Relaxed structures from a DFT study of interstitial H in amorphous In-Ga-Zn oxide (In:Ga:Zn = 4:2:3)

They can include metastable forms and reference structures, such as a clean host or a free molecule. Learned potentials proposed many of the starting structures, and made any amorphous part.

A periodic cell (Ga16HIn32O96Zn24, charge +1), relaxed in r2SCAN:
169
Lattice="13.0345 0 0 0 13.0345 0 0 0 13.0345" pbc="T T T"
In 11.722 2.738 0.016
O 5.08 5.708 0
In 12.577 6.441 0.063
O 12.903 4.423 0.324
O 10.783 7.701 0.287
In 8.255 4.168 0.387
O 0.129 1.239 0.585
O 5.768 0.294 0.783
O 7.683 8.457 0.849
In 3.212 5.502 0.919
O 8.137 11.469 0.925
O 6.339 3.366 1.003
Zn 9.118 7.035 0.97
Zn 1.729 8.464 1.235
In 12.004 12.539 1.311
O 8.381 1.292 1.51
O 4.746 10.081 1.497
O 3.064 0.865 1.628
Ga 6.619 1.642 1.65
Zn 11.419 9.024 1.577
O 12.443 10.581 1.673
O 12.988 7.619 1.805
In 6.173 11.518 1.76
Ga 1.329 1.16 1.986
O 11.163 2.969 2.07
O 8.669 5.441 2.064
O 2.917 7.176 2.173
O 2.052 10.014 2.283
O 3.474 4.168 2.452
Zn 5.315 3.921 2.602
Zn 7.832 8.984 2.729
Zn 9.223 11.335 2.671
O 9.862 9.387 2.762
O 0.495 12.763 2.898
In 9.786 1.719 2.959
O 10.525 12.739 2.997
Zn 12.561 3.594 3.113
Ga 0.701 10.883 3.127
O 5.709 1.927 3.246
Zn 3.692 10.4 3.223
Zn 4.12 0.741 3.299
O 1.1 2.438 3.268
O 7.428 10.802 3.373
O 4.922 12.002 3.496
Ga 7.837 5.652 3.675
In 0.137 6.919 3.729
Ga 3.316 7.542 3.9
O 7.547 7.501 3.887
O 6.256 4.78 4.049
O 0.548 4.935 4.091
In 2.527 3.935 4.245
O 8.472 2.814 4.257
O 4.421 8.904 4.398
O 12.685 9.993 4.458
O 11.41 7.284 4.719
In 10.728 9.264 4.675
O 2.194 11.03 4.683
Zn 1.033 1.137 4.798
O 10.949 1.871 4.799
O 1.621 7.821 4.83
Zn 6.23 11.303 4.794
O 3.021 0.935 4.878
O 3.432 5.978 4.908
In 6.476 2.601 5.089
In 11.159 12.833 5.219
O 8.704 5.439 5.287
O 9.937 11.095 5.264
Ga 9.874 3.309 5.374
O 4.253 3.352 5.444
O 11.185 4.618 5.462
Zn 3.318 12.205 5.645
Ga 7.593 7.999 5.657
Ga 10.284 6.295 5.821
In 1.243 9.628 5.83
O 1.434 2.974 5.899
In 5.165 5.319 5.907
O 0.043 13.022 5.933
O 7.08 9.778 6.017
O 6.912 0.854 6.222
O 9.393 8.163 6.168
In 13.028 4.358 6.335
In 5.009 9.187 6.431
O 4.994 11.41 6.354
O 6.113 7.245 6.507
Zn 2.507 6.796 6.552
In 3.158 2.085 6.811
O 6.515 3.868 6.793
In 8.71 10.902 6.898
O 3.008 8.733 6.994
O 9.291 3.192 7.138
Zn 8.13 5.014 7.233
O 10.204 13.026 7.174
O 1.02 5.847 7.372
O 2.916 0.009 7.472
In 8.49 1.191 7.645
O 3.915 5.707 7.645
O 9.829 6.045 7.635
O 0.509 10.418 7.59
In 0.99 12.412 7.728
In 5.591 12.972 7.671
O 4.823 1.909 8.162
Ga 9.877 7.921 8.245
O 12.246 3.863 8.281
O 11.736 7.947 8.296
O 7.703 12.204 8.253
O 9.302 9.746 8.467
Ga 6.088 3.353 8.619
Ga 10.464 3.634 8.571
Zn 2.498 4.744 8.575
O 2.23 2.822 8.697
Ga 11.135 0.313 8.776
O 7.003 5.152 8.858
O 5.14 9.712 8.892
O 12.927 0.619 8.96
In 2.886 9.125 9.024
Zn 12.736 9.448 9.031
H 5.255 10.691 9.016
O 10.173 1.814 9.223
O 7.275 2.019 9.195
Zn 0.359 2.541 9.219
In 12.973 6.454 9.192
In 5.148 6.155 9.311
O 5.102 12.362 9.629
O 1.166 8.169 9.668
O 2.23 10.939 9.822
Zn 3.676 2.149 9.891
O 4.772 4.084 9.871
O 10.664 12.012 9.89
O 9.634 4.255 10.027
O 9.356 7.513 9.998
O 3.821 7.559 10.04
In 8.715 11.223 9.993
O 1.511 5.331 10.119
In 8.287 5.778 10.437
Ga 3.43 12.164 10.414
O 6.54 7.266 10.524
Ga 5.965 9.041 10.476
Zn 6.368 0.54 10.615
In 8.765 2.396 10.781
O 12.28 9.819 10.887
O 2.605 0.731 10.98
O 7.199 10.276 11.002
O 12.072 6.668 11.1
Zn 2.243 7.272 11.147
O 8.167 0.287 11.192
O 0.071 2.551 11.198
In 10.77 8.338 11.246
O 5.042 1.742 11.399
O 7.319 3.822 11.51
Zn 1.071 10.379 11.537
Ga 11.367 11.464 11.531
Zn 0.699 0.718 11.582
O 9.854 10.223 11.746
In 1.342 4.167 11.815
In 5.268 3.8 12.011
O 0.107 11.998 11.997
O 5.131 8.887 12.108
O 3.862 11.681 12.171
O 8.197 6.126 12.523
O 2.266 9.17 12.474
O 9.733 2.897 12.601
O 3.184 3.703 12.605
O 1.699 6.329 12.729
In 6.334 7.271 12.748
Zn 8.171 9.988 12.717
In 3.926 0.684 12.83
O 10.7 12.796 12.778
Ga 3.902 9.984 12.929
Zn 8.793 0.036 13.029

A periodic cell (Ga16HIn32O96Zn24, charge +1), relaxed in HSE06:
169
Lattice="13.0345 0 0 0 13.0345 0 0 0 13.0345" pbc="T T T"
In 11.72 2.759 0.029
In 12.596 6.447 0.077
O 12.895 4.434 0.294
O 10.8 7.688 0.295
In 8.242 4.157 0.376
O 0.091 1.237 0.596
O 5.758 0.296 0.825
O 7.694 8.437 0.827
In 3.232 5.513 0.921
Zn 9.122 7.008 0.94
O 8.117 11.466 0.923
O 6.335 3.366 1.01
Zn 1.745 8.459 1.257
In 11.983 12.538 1.334
O 8.38 1.309 1.513
O 4.743 10.091 1.488
O 3.049 0.876 1.6
Zn 11.424 9.012 1.597
Ga 6.62 1.65 1.663
O 12.423 10.59 1.693
O 12.996 7.602 1.826
In 6.166 11.512 1.762
Ga 1.317 1.159 1.972
O 8.652 5.423 2.046
O 11.157 2.985 2.073
O 2.952 7.179 2.177
O 2.037 10.008 2.308
O 3.471 4.198 2.468
Zn 5.31 3.915 2.617
Zn 7.845 8.973 2.707
Zn 9.209 11.346 2.667
O 9.863 9.406 2.77
O 0.497 12.76 2.879
In 9.774 1.752 2.96
O 10.499 12.77 3.011
Zn 12.554 3.576 3.144
Ga 0.686 10.883 3.134
Zn 3.683 10.4 3.217
Zn 4.116 0.741 3.277
O 5.71 1.932 3.259
O 1.105 2.438 3.252
O 7.417 10.79 3.362
O 4.912 12 3.491
Ga 7.836 5.64 3.664
In 0.128 6.916 3.752
Ga 3.311 7.537 3.91
O 7.551 7.485 3.868
O 6.255 4.784 4.06
O 0.544 4.939 4.099
In 2.519 3.945 4.247
O 8.456 2.805 4.266
O 4.404 8.908 4.406
O 12.692 9.973 4.463
O 11.405 7.303 4.711
In 10.729 9.288 4.672
O 2.181 11.04 4.703
Zn 1.048 1.137 4.777
O 10.928 1.925 4.788
O 1.616 7.815 4.84
Zn 6.211 11.294 4.781
O 3.03 0.941 4.869
O 3.43 5.983 4.924
In 6.473 2.609 5.096
O 8.748 5.385 5.246
In 11.111 12.892 5.22
O 9.95 11.116 5.293
O 4.242 3.361 5.449
Ga 9.849 3.371 5.37
O 11.198 4.649 5.519
Ga 7.582 8.015 5.624
Zn 3.323 12.214 5.648
Ga 10.273 6.327 5.809
In 1.25 9.626 5.824
O 0.002 0.008 5.883
O 1.437 2.985 5.892
In 5.157 5.32 5.91
O 7.059 9.784 6.006
O 9.38 8.196 6.1
O 6.913 0.875 6.236
In 13.031 4.348 6.364
In 5.001 9.183 6.419
O 4.995 11.418 6.367
O 6.111 7.252 6.472
Zn 2.506 6.787 6.567
In 3.155 2.084 6.803
O 6.505 3.879 6.795
In 8.694 10.871 6.883
O 3.018 8.729 7.005
O 9.292 3.197 7.143
O 10.204 0.04 7.174
Zn 8.127 5.011 7.239
O 1.015 5.838 7.395
O 2.859 0.025 7.45
In 8.488 1.197 7.641
O 9.761 6.119 7.607
O 0.521 10.434 7.574
O 3.929 5.707 7.66
In 0.94 12.437 7.652
In 5.617 12.971 7.668
O 4.82 1.893 8.147
O 7.728 12.189 8.236
O 12.24 3.812 8.278
Ga 9.885 7.92 8.275
O 11.742 7.938 8.321
O 9.288 9.725 8.447
Ga 6.083 3.346 8.615
Ga 10.47 3.581 8.581
Zn 2.501 4.741 8.591
O 2.239 2.819 8.689
Ga 11.118 0.31 8.784
O 12.907 0.608 8.927
O 6.997 5.148 8.87
O 5.156 9.703 8.897
In 2.919 9.102 9.03
Zn 12.759 9.453 9.017
H 5.26 10.678 9.014
O 10.155 1.8 9.246
O 7.272 2.015 9.182
Zn 0.372 2.519 9.229
In 13.004 6.481 9.218
In 5.151 6.137 9.329
O 5.106 12.367 9.61
O 1.19 8.178 9.668
Zn 3.677 2.123 9.883
O 4.78 4.073 9.873
O 2.281 10.886 9.856
O 10.652 12.005 9.893
O 9.615 4.25 9.999
O 3.831 7.539 10.048
O 9.383 7.506 10.028
In 8.73 11.191 9.972
O 1.507 5.328 10.132
In 8.296 5.779 10.425
Ga 3.446 12.147 10.412
O 6.548 7.264 10.514
Ga 5.987 9.038 10.473
Zn 6.366 0.551 10.609
In 8.751 2.401 10.787
O 12.284 9.817 10.874
O 2.617 0.702 10.986
O 7.22 10.274 10.983
O 12.109 6.687 11.119
O 8.158 0.322 11.207
O 0.1 2.548 11.211
Zn 2.254 7.288 11.172
In 10.799 8.332 11.261
O 5.031 1.738 11.416
O 7.305 3.798 11.519
Zn 1.082 10.374 11.522
Ga 11.37 11.454 11.532
Zn 0.709 0.712 11.605
O 9.864 10.203 11.732
In 1.345 4.175 11.822
In 5.26 3.793 12.015
O 0.105 11.991 11.982
O 5.158 8.885 12.104
O 3.904 11.672 12.163
O 8.188 6.101 12.503
O 2.278 9.172 12.492
O 9.744 2.922 12.588
O 3.186 3.74 12.604
O 1.708 6.332 12.749
In 6.344 7.259 12.732
Zn 8.183 9.99 12.711
In 3.943 0.651 12.831
O 10.692 12.743 12.801
Ga 3.92 9.975 12.916
Zn 8.789 0.036 13.033
O 5.09 5.709 13.026

A periodic cell (Ga16HIn32O96Zn24, charge +1), relaxed in r2SCAN:
169
Lattice="13.0345 0 0 0 13.0345 0 0 0 13.0345" pbc="T T T"
Zn 8.818 0.036 0.007
In 12.529 6.373 0.129
O 10.771 7.679 0.31
In 8.217 4.173 0.385
O 12.852 4.337 0.521
O 0.178 1.167 0.585
O 5.779 0.276 0.792
O 7.647 8.462 0.819
In 3.247 5.532 0.921
O 8.134 11.46 0.921
O 6.333 3.338 1.003
Zn 9.079 7.042 0.975
Zn 1.688 8.505 1.367
In 12.018 12.518 1.392
O 4.843 9.934 1.517
O 8.381 1.234 1.557
Zn 11.41 9.018 1.587
O 3.113 0.848 1.677
Ga 6.629 1.624 1.656
O 12.984 7.6 1.828
O 12.452 10.559 1.77
In 6.157 11.498 1.756
Ga 1.365 1.116 1.983
O 11.214 2.785 2.043
O 8.682 5.436 2.08
O 2.982 7.224 2.163
O 2.082 10.117 2.27
O 3.491 4.194 2.44
Zn 5.319 3.888 2.607
Zn 12.709 3.688 2.721
Zn 7.783 8.957 2.718
Zn 9.2 11.301 2.657
O 9.839 9.355 2.776
In 9.785 1.684 2.986
O 10.509 12.679 3.039
O 0.52 12.769 2.955
O 1.147 2.449 3.21
Zn 3.725 10.315 3.227
Ga 0.733 10.891 3.238
O 5.733 1.889 3.27
Zn 4.134 0.729 3.363
O 7.401 10.774 3.36
O 4.881 11.944 3.53
Ga 7.832 5.644 3.68
In 0.085 6.918 3.779
Ga 3.309 7.545 3.931
O 7.502 7.499 3.884
O 6.262 4.754 4.049
O 0.519 4.931 3.978
O 8.507 2.955 4.216
In 2.492 3.967 4.204
O 4.426 8.891 4.495
O 12.667 10.009 4.552
O 1.604 7.87 4.739
In 10.719 9.259 4.688
O 2.147 10.98 4.747
Zn 1.005 1.182 4.756
O 10.863 1.758 4.849
O 11.348 7.281 4.75
Zn 6.2 11.129 4.801
O 3.374 5.967 4.916
O 3.012 0.877 4.968
In 6.546 2.579 5.082
O 9.872 11.036 5.316
In 11.103 12.752 5.255
Ga 9.918 3.233 5.391
O 4.234 3.336 5.356
O 11.13 4.612 5.396
O 8.563 5.686 5.397
Zn 3.404 12.112 5.56
Ga 7.608 7.83 5.7
O 0.012 0 5.855
O 1.417 2.985 5.863
In 5.12 5.272 5.868
Ga 10.288 6.261 5.89
In 1.243 9.56 5.923
O 7.078 9.653 6.037
O 7.058 0.861 6.22
In 13.001 4.372 6.288
O 9.393 8.097 6.353
O 5.028 11.406 6.4
Zn 2.466 6.69 6.622
O 6.103 7.119 6.569
In 5.014 9.104 6.581
In 3.176 2.139 6.764
O 6.449 3.822 6.788
In 8.664 10.786 6.947
O 2.93 8.637 7.034
O 9.249 3.232 7.116
Zn 8.059 4.982 7.192
O 0.769 6.038 7.198
O 10.3 13.004 7.252
O 2.731 12.896 7.461
O 3.888 5.624 7.631
O 0.433 10.412 7.637
In 8.596 1.211 7.673
O 9.954 5.852 7.71
In 0.705 12.418 7.676
In 5.804 12.904 7.693
O 4.827 1.785 8.065
O 12.202 3.846 8.199
H 3.234 12.569 8.218
Ga 9.904 7.94 8.299
O 7.769 12.191 8.276
O 11.737 7.921 8.429
Ga 10.405 3.962 8.484
Ga 6.05 3.3 8.592
O 9.341 9.768 8.561
O 2.319 2.676 8.682
O 7.033 5.117 8.842
O 5.128 9.185 8.755
Ga 11.147 0.415 8.883
O 12.95 0.717 9.012
Zn 2.879 4.597 8.976
In 5.274 6.286 9.132
In 3.023 8.861 9.118
Zn 12.811 9.39 9.105
O 10.108 1.873 9.2
O 7.237 1.984 9.19
In 13.018 6.369 9.192
Zn 0.41 2.745 9.264
O 5.011 12.495 9.631
O 1.184 8.079 9.749
Zn 3.701 1.867 9.846
O 4.748 4.088 9.786
O 1.263 4.862 9.981
O 9.365 7.486 10.017
O 2.391 10.7 9.956
In 8.787 11.277 10.044
O 10.733 12.063 9.973
O 9.658 4.286 10.082
O 3.628 7.067 10.089
Ga 6.064 9.115 10.335
In 8.267 5.768 10.459
O 6.592 7.293 10.483
Zn 6.374 0.551 10.644
Ga 3.515 11.97 10.574
In 8.761 2.427 10.754
O 2.627 0.569 11.035
O 12.317 9.767 10.953
O 7.226 10.33 10.996
O 12.109 6.593 11.148
O 8.178 0.285 11.204
O 0.032 2.505 11.264
In 10.815 8.285 11.25
O 5.021 1.75 11.404
Zn 2.215 7.377 11.351
O 7.285 3.832 11.489
Zn 0.711 0.668 11.568
Zn 1.113 10.32 11.564
Ga 11.415 11.432 11.588
O 9.895 10.201 11.773
In 5.226 3.827 11.946
In 1.296 4.119 11.921
O 5.068 8.878 11.914
O 0.154 11.94 12.019
O 3.949 11.628 12.328
O 8.164 6.124 12.538
O 9.682 2.873 12.612
O 3.184 3.697 12.615
O 2.279 9.082 12.566
O 1.639 6.187 12.73
In 6.301 7.308 12.663
Zn 8.196 9.981 12.714
O 10.742 12.803 12.83
In 3.935 0.688 12.861
In 11.68 2.603 13.019
O 5.099 5.712 13.023
Ga 3.951 9.89 12.969

A periodic cell (Ga16HIn32O96Zn24, charge +1), relaxed in HSE06:
169
Lattice="13.0345 0 0 0 13.0345 0 0 0 13.0345" pbc="T T T"
Zn 8.798 0.016 0.006
In 11.691 2.694 0.019
In 12.557 6.405 0.105
O 10.788 7.675 0.293
In 8.211 4.173 0.368
O 12.847 4.387 0.38
O 0.094 1.186 0.618
O 7.654 8.431 0.819
O 5.749 0.282 0.857
In 3.256 5.533 0.922
Zn 9.095 7.019 0.941
O 8.103 11.438 0.919
O 6.345 3.343 1.019
Zn 1.717 8.479 1.364
In 12.005 12.49 1.384
O 4.836 9.957 1.516
O 8.372 1.224 1.553
Zn 11.419 8.998 1.594
O 3.064 0.876 1.656
Ga 6.629 1.636 1.677
O 12.992 7.581 1.839
O 12.449 10.549 1.774
In 6.154 11.495 1.772
Ga 1.319 1.132 1.987
O 11.171 2.893 2.074
O 8.65 5.435 2.055
O 3.016 7.216 2.178
O 2.079 10.078 2.301
O 3.491 4.209 2.453
Zn 5.324 3.904 2.623
Zn 9.191 11.299 2.646
Zn 7.805 8.94 2.714
O 9.852 9.363 2.782
O 0.513 12.749 2.926
In 9.774 1.697 2.963
Zn 12.599 3.624 3.004
O 10.49 12.698 3.033
O 1.122 2.439 3.243
Zn 3.728 10.313 3.225
Ga 0.727 10.876 3.228
Zn 4.12 0.735 3.331
O 5.721 1.902 3.282
O 7.394 10.759 3.361
O 4.874 11.95 3.538
Ga 7.851 5.641 3.683
In 0.098 6.921 3.787
Ga 3.325 7.542 3.944
O 7.603 7.495 3.934
O 0.546 4.945 4.024
O 6.265 4.787 4.056
O 8.47 2.878 4.207
In 2.5 3.979 4.212
O 4.429 8.9 4.513
O 12.696 9.94 4.527
O 11.355 7.275 4.745
In 10.743 9.253 4.675
Zn 1.034 1.162 4.773
O 10.842 1.801 4.821
O 1.619 7.844 4.76
O 2.127 11.001 4.759
Zn 6.196 11.146 4.804
O 3.4 5.972 4.933
O 3.029 0.888 4.969
In 6.532 2.571 5.092
In 11.06 12.806 5.233
O 8.692 5.459 5.322
O 9.921 11.024 5.322
Ga 9.869 3.291 5.36
O 4.232 3.352 5.369
O 11.201 4.575 5.398
Zn 3.41 12.12 5.547
Ga 7.598 7.934 5.716
O 13.001 0.005 5.825
O 1.437 2.99 5.874
In 5.136 5.284 5.875
Ga 10.31 6.223 5.865
In 1.264 9.552 5.904
O 7.096 9.722 6.067
O 7.034 0.865 6.244
O 9.379 8.025 6.349
In 13.027 4.353 6.356
O 5.019 11.419 6.412
O 6.123 7.151 6.534
Zn 2.484 6.694 6.631
In 5.018 9.127 6.598
In 3.184 2.146 6.763
O 6.449 3.825 6.783
In 8.708 10.867 6.949
O 2.944 8.646 7.036
O 9.259 3.21 7.107
Zn 8.072 4.975 7.177
O 0.805 6.012 7.24
O 10.237 12.984 7.23
O 2.692 12.904 7.448
O 3.914 5.626 7.645
O 0.447 10.405 7.607
In 0.678 12.405 7.618
In 8.568 1.234 7.68
O 9.973 5.811 7.683
In 5.795 12.902 7.705
O 4.819 1.793 8.061
O 12.205 3.796 8.221
H 3.187 12.567 8.2
Ga 9.917 7.943 8.271
O 7.757 12.197 8.289
O 11.746 7.915 8.401
Ga 10.409 3.96 8.465
O 9.349 9.771 8.516
Ga 6.045 3.306 8.588
O 2.309 2.663 8.69
O 7.031 5.127 8.83
O 5.125 9.26 8.755
Ga 11.099 0.384 8.865
O 12.898 0.671 8.948
Zn 2.866 4.569 8.946
In 3.032 8.899 9.106
Zn 12.808 9.393 9.079
O 10.077 1.843 9.196
O 7.223 1.997 9.193
In 5.255 6.238 9.189
In 0.019 6.411 9.204
Zn 0.388 2.658 9.268
O 4.986 12.546 9.631
O 1.205 8.115 9.741
O 4.755 4.091 9.794
Zn 3.694 1.843 9.853
O 1.311 4.943 9.998
O 9.382 7.474 9.979
O 2.399 10.716 9.956
In 8.775 11.232 10.027
O 10.691 12.051 9.973
O 9.641 4.269 10.058
O 3.67 7.152 10.094
Ga 6.047 9.099 10.332
In 8.28 5.768 10.431
O 6.59 7.286 10.476
Zn 6.369 0.588 10.644
Ga 3.513 11.982 10.578
In 8.766 2.425 10.762
O 12.304 9.775 10.927
O 7.224 10.309 10.976
O 2.621 0.561 11.071
O 12.132 6.64 11.131
O 8.161 0.322 11.221
In 10.812 8.281 11.232
O 0.068 2.493 11.263
Zn 2.236 7.389 11.342
O 4.998 1.755 11.435
O 7.277 3.811 11.498
Zn 0.702 0.667 11.623
Zn 1.103 10.323 11.55
Ga 11.394 11.411 11.579
O 9.875 10.16 11.742
In 1.306 4.143 11.89
O 5.107 8.875 11.942
In 5.225 3.821 11.962
O 0.13 11.936 12.025
O 3.982 11.626 12.316
O 8.175 6.111 12.5
O 9.7 2.892 12.614
O 3.183 3.748 12.606
O 2.292 9.107 12.566
O 1.665 6.233 12.748
In 6.318 7.288 12.654
Zn 8.182 9.967 12.706
In 3.939 0.662 12.877
O 10.703 12.691 12.856
O 5.112 5.711 13.027
Ga 3.967 9.891 12.961

A periodic cell (Ga16HIn32O96Zn24, charge +1), relaxed in r2SCAN:
169
Lattice="13.0345 0 0 0 13.0345 0 0 0 13.0345" pbc="T T T"
Zn 8.833 0.082 0.007
In 12.645 6.344 0.166
O 10.805 7.625 0.348
In 8.227 4.124 0.381
O 12.933 4.297 0.534
O 0.092 1.173 0.611
O 5.737 0.348 0.668
O 7.65 8.46 0.761
Zn 9.068 7.016 0.93
O 8.087 11.5 0.88
O 6.285 3.374 0.963
In 3.321 5.843 1.107
Zn 1.664 8.747 1.364
In 11.989 12.513 1.394
O 4.81 10.062 1.467
O 3.047 0.761 1.629
O 8.347 1.28 1.56
Ga 6.585 1.654 1.611
Zn 11.411 9.03 1.566
In 6.14 11.591 1.747
O 0.029 7.643 1.797
O 12.457 10.565 1.803
Ga 1.321 1.122 1.982
O 11.122 2.933 2.004
O 8.668 5.415 2.055
O 2.961 7.476 2.249
O 3.42 4.264 2.373
O 2.059 10.278 2.376
Zn 5.243 3.867 2.578
Zn 12.692 3.706 2.698
Zn 7.75 8.996 2.67
O 9.799 9.424 2.693
Zn 9.161 11.376 2.661
In 9.777 1.75 2.987
O 10.48 12.747 3.01
O 0.439 12.838 3.018
O 5.684 1.915 3.226
O 1.134 2.489 3.182
Zn 3.736 10.428 3.233
Zn 4.066 0.741 3.336
O 7.386 10.818 3.34
Ga 0.713 10.991 3.362
O 4.912 12.023 3.483
Ga 7.765 5.667 3.62
In 0.091 6.96 3.762
O 7.313 7.505 3.759
O 6.215 4.744 3.992
O 0.49 4.967 3.966
Ga 3.249 7.664 4.037
In 2.458 3.984 4.198
O 8.511 2.947 4.286
O 4.382 9.003 4.509
In 10.665 9.354 4.611
O 12.609 10.133 4.628
O 11.344 7.358 4.665
Zn 0.962 1.222 4.768
O 10.94 1.846 4.811
O 1.538 7.925 4.828
Zn 6.191 11.262 4.792
O 2.958 0.917 4.901
O 3.343 6.018 4.899
O 2.103 11.055 4.879
In 6.508 2.578 5.07
O 8.497 5.78 5.329
O 9.84 11.159 5.297
In 11.138 12.814 5.266
Ga 9.95 3.274 5.421
O 4.192 3.351 5.35
O 11.074 4.73 5.499
Ga 7.524 7.862 5.571
In 5.101 5.276 5.821
Ga 10.2 6.437 5.806
Zn 3.3 12.223 5.759
O 1.369 3.034 5.859
O 6.964 9.672 5.944
O 0.009 0.084 5.956
O 9.311 8.326 6.018
In 1.174 9.619 6.01
O 6.986 0.846 6.194
In 12.964 4.422 6.301
O 5.017 11.469 6.384
O 6.064 7.155 6.569
In 4.943 9.246 6.556
O 6.495 3.884 6.736
Zn 2.455 6.722 6.667
In 3.121 2.102 6.772
In 8.602 10.641 6.85
O 2.907 8.68 7.088
O 10.342 0.123 7.233
O 9.333 3.231 7.174
Zn 8.127 5.01 7.206
O 0.761 6.048 7.247
O 2.852 0.032 7.552
In 8.549 1.163 7.612
O 3.921 5.672 7.596
O 9.741 6.202 7.616
O 0.393 10.486 7.723
In 0.92 12.476 7.708
In 5.732 12.944 7.753
O 4.855 1.865 8.042
O 7.819 12.137 8.194
O 12.229 3.954 8.333
Ga 9.866 7.885 8.446
O 9.159 9.627 8.533
Ga 6.067 3.366 8.552
O 11.701 7.936 8.618
O 2.289 2.824 8.657
Ga 10.47 3.576 8.663
O 5.19 9.074 8.72
O 6.983 5.186 8.82
In 5.415 6.624 8.823
Ga 11.21 0.356 8.853
Zn 2.992 4.684 9.006
O 13 0.697 9.089
O 7.326 2.088 9.075
Zn 0.451 2.706 9.249
In 12.972 6.291 9.211
In 3.029 8.869 9.191
Zn 12.873 9.384 9.17
O 10.192 1.798 9.343
O 5.151 12.28 9.627
Zn 3.723 1.979 9.746
O 1.207 7.999 9.74
O 4.728 3.983 9.798
In 8.822 11.242 9.949
O 10.772 11.976 9.902
O 3.773 7.081 10.031
O 2.384 10.697 9.983
O 9.593 4.23 10.066
O 1.492 5.065 10.191
O 9.391 7.425 10.179
Ga 6.083 9.166 10.332
O 6.662 7.383 10.446
Ga 3.497 12.065 10.359
In 8.233 5.722 10.457
H 6.037 1.508 10.803
In 8.626 2.315 10.755
O 2.661 0.624 10.924
O 12.357 9.732 11.045
O 7.163 10.491 11.008
Zn 2.2 6.87 11.075
O 5.183 1.693 11.225
O 0.076 2.537 11.25
O 12.182 6.519 11.206
O 8.014 0.19 11.25
In 10.897 8.222 11.294
Zn 6.255 12.302 11.284
Zn 0.674 0.661 11.357
O 7.261 3.804 11.487
Zn 1.139 10.351 11.605
Ga 11.419 11.396 11.566
O 9.873 10.155 11.68
In 5.214 3.86 11.908
O 5.102 8.935 11.897
O 0.154 11.986 11.944
In 1.452 3.976 12.026
O 4.271 11.758 12.098
O 3.287 3.094 12.473
O 8.093 6.075 12.542
O 9.656 2.782 12.571
In 6.29 7.31 12.593
O 2.33 9.269 12.637
Zn 8.282 9.985 12.742
In 3.844 0.89 12.775
O 1.784 6.069 12.773
O 10.714 12.703 12.811
O 4.989 5.748 12.941
Ga 3.998 10.038 12.881
In 11.673 2.633 13.003
